Relaxed structures from a DFT study of a single Mo adatom on Mo(110) with Bi in a quarter of its top layer

They can include metastable forms and reference structures, such as a clean host or a free molecule. Learned potentials proposed many of the starting structures, and made any amorphous part.

A clean slab (Bi4Mo60), relaxed in r2SCAN+rVV10 with the first 32 atoms held:
64
Lattice="10.8887 0 0 -3.6296 10.266 0 0 0 22.2" pbc="T T F"
Mo 0 0 2
Mo 2.722 0 2
Mo 5.444 0 2
Mo 8.166 0 2
Mo -0.907 2.567 2
Mo 1.815 2.567 2
Mo 4.537 2.567 2
Mo 7.259 2.567 2
Mo -1.815 5.133 2
Mo 0.907 5.133 2
Mo 3.63 5.133 2
Mo 6.352 5.133 2
Mo -2.722 7.699 2
Mo 0 7.699 2
Mo 2.722 7.699 2
Mo 5.444 7.699 2
Mo 0.907 1.283 4.223
Mo 3.63 1.283 4.223
Mo 6.352 1.283 4.223
Mo 9.074 1.283 4.223
Mo 0 3.85 4.223
Mo 2.722 3.85 4.223
Mo 5.444 3.85 4.223
Mo 8.166 3.85 4.223
Mo -0.907 6.416 4.223
Mo 1.815 6.416 4.223
Mo 4.537 6.416 4.223
Mo 7.259 6.416 4.223
Mo -1.815 8.983 4.223
Mo 0.907 8.983 4.223
Mo 3.63 8.983 4.223
Mo 6.352 8.983 4.223
Mo 2.686 0.025 6.441
Mo 8.13 0.025 6.441
Mo -0.871 2.541 6.441
Mo 4.573 2.541 6.441
Mo 0.871 5.159 6.441
Mo 6.316 5.159 6.441
Mo -2.686 7.674 6.441
Mo 2.758 7.674 6.441
Mo 1.821 2.576 6.45
Mo 7.266 2.576 6.45
Mo 3.623 5.124 6.45
Mo 9.068 5.124 6.45
Mo 0.006 7.708 6.45
Mo 5.451 7.708 6.45
Mo 1.808 10.257 6.45
Mo 7.253 10.257 6.45
Mo 3.63 1.283 8.542
Mo 9.074 1.283 8.542
Mo 0 3.85 8.542
Mo 2.722 3.85 8.539
Mo 5.444 3.85 8.542
Mo 8.166 3.85 8.539
Mo 1.815 6.416 8.542
Mo 7.259 6.416 8.542
Mo -1.815 8.983 8.542
Mo 0.907 8.983 8.539
Mo 3.63 8.983 8.542
Mo 6.352 8.983 8.539
Bi 0.907 1.283 9.527
Bi 6.352 1.283 9.527
Bi -0.907 6.416 9.527
Bi 4.537 6.416 9.527

A clean slab (Bi4Mo60), relaxed in PBEsol with the first 32 atoms held:
64
Lattice="10.8412 0 0 -3.6138 10.2212 0 0 0 22.1032" pbc="T T F"
Mo 0 0 1.991
Mo 2.71 0 1.991
Mo 5.421 0 1.991
Mo 8.131 0 1.991
Mo -0.903 2.555 1.991
Mo 1.807 2.555 1.991
Mo 4.517 2.555 1.991
Mo 7.228 2.555 1.991
Mo -1.807 5.111 1.991
Mo 0.903 5.111 1.991
Mo 3.614 5.111 1.991
Mo 6.324 5.111 1.991
Mo -2.71 7.666 1.991
Mo 0 7.666 1.991
Mo 2.71 7.666 1.991
Mo 5.421 7.666 1.991
Mo 0.903 1.278 4.204
Mo 3.614 1.278 4.204
Mo 6.324 1.278 4.204
Mo 9.034 1.278 4.204
Mo 0 3.833 4.204
Mo 2.71 3.833 4.204
Mo 5.421 3.833 4.204
Mo 8.131 3.833 4.204
Mo -0.903 6.388 4.204
Mo 1.807 6.388 4.204
Mo 4.517 6.388 4.204
Mo 7.228 6.388 4.204
Mo -1.807 8.944 4.204
Mo 0.903 8.944 4.204
Mo 3.614 8.944 4.204
Mo 6.324 8.944 4.204
Mo 2.676 0.024 6.406
Mo 8.097 0.024 6.406
Mo -0.869 2.531 6.406
Mo 4.551 2.531 6.406
Mo 1.812 2.562 6.421
Mo 7.232 2.562 6.421
Mo 0.869 5.135 6.406
Mo 3.609 5.104 6.421
Mo 6.29 5.135 6.406
Mo 9.03 5.104 6.421
Mo -2.676 7.642 6.406
Mo 2.745 7.642 6.406
Mo 0.005 7.673 6.421
Mo 5.425 7.673 6.421
Mo 1.802 10.214 6.421
Mo 7.223 10.214 6.421
Mo 3.614 1.278 8.498
Mo 9.034 1.278 8.498
Mo 0 3.833 8.498
Mo 2.71 3.833 8.496
Mo 5.421 3.833 8.498
Mo 8.131 3.833 8.496
Mo 1.807 6.388 8.498
Mo 7.228 6.388 8.498
Mo -1.807 8.944 8.498
Mo 0.903 8.944 8.496
Mo 3.614 8.944 8.498
Mo 6.324 8.944 8.496
Bi 0.903 1.278 9.471
Bi 6.324 1.278 9.471
Bi -0.903 6.388 9.471
Bi 4.517 6.388 9.471

A clean slab (Bi4Mo60), relaxed in RPBE with the first 32 atoms held:
64
Lattice="10.9981 0 0 -3.666 10.3691 0 0 0 22.4231" pbc="T T F"
Mo 0 0 2.02
Mo 2.749 0 2.02
Mo 5.499 0 2.02
Mo 8.249 0 2.02
Mo -0.916 2.592 2.02
Mo 1.833 2.592 2.02
Mo 4.583 2.592 2.02
Mo 7.332 2.592 2.02
Mo -1.833 5.185 2.02
Mo 0.916 5.185 2.02
Mo 3.666 5.185 2.02
Mo 6.416 5.185 2.02
Mo -2.749 7.777 2.02
Mo 0 7.777 2.02
Mo 2.75 7.777 2.02
Mo 5.499 7.777 2.02
Mo 0.916 1.296 4.265
Mo 3.666 1.296 4.265
Mo 6.416 1.296 4.265
Mo 9.165 1.296 4.265
Mo 0 3.888 4.265
Mo 2.749 3.888 4.265
Mo 5.499 3.888 4.265
Mo 8.249 3.888 4.265
Mo -0.916 6.481 4.265
Mo 1.833 6.481 4.265
Mo 4.582 6.481 4.265
Mo 7.332 6.481 4.265
Mo -1.833 9.073 4.265
Mo 0.916 9.073 4.265
Mo 3.666 9.073 4.265
Mo 6.416 9.073 4.265
Mo 2.712 0.026 6.504
Mo 8.211 0.026 6.504
Mo -0.879 2.566 6.504
Mo 1.839 2.601 6.515
Mo 4.62 2.566 6.504
Mo 7.338 2.601 6.515
Mo 0.879 5.211 6.504
Mo 3.66 5.176 6.515
Mo 6.378 5.211 6.504
Mo 9.159 5.176 6.515
Mo -2.712 7.751 6.504
Mo 0.006 7.785 6.515
Mo 2.787 7.751 6.504
Mo 5.505 7.785 6.515
Mo 1.827 10.361 6.515
Mo 7.326 10.361 6.515
Mo 3.666 1.296 8.622
Mo 9.165 1.296 8.622
Mo 0 3.888 8.622
Mo 2.749 3.888 8.614
Mo 5.499 3.888 8.622
Mo 8.249 3.888 8.614
Mo 1.833 6.481 8.622
Mo 7.332 6.481 8.622
Mo -1.833 9.073 8.622
Mo 0.916 9.073 8.614
Mo 3.666 9.073 8.622
Mo 6.416 9.073 8.614
Bi 0.916 1.296 9.694
Bi 6.416 1.296 9.694
Bi -0.916 6.481 9.694
Bi 4.582 6.481 9.694
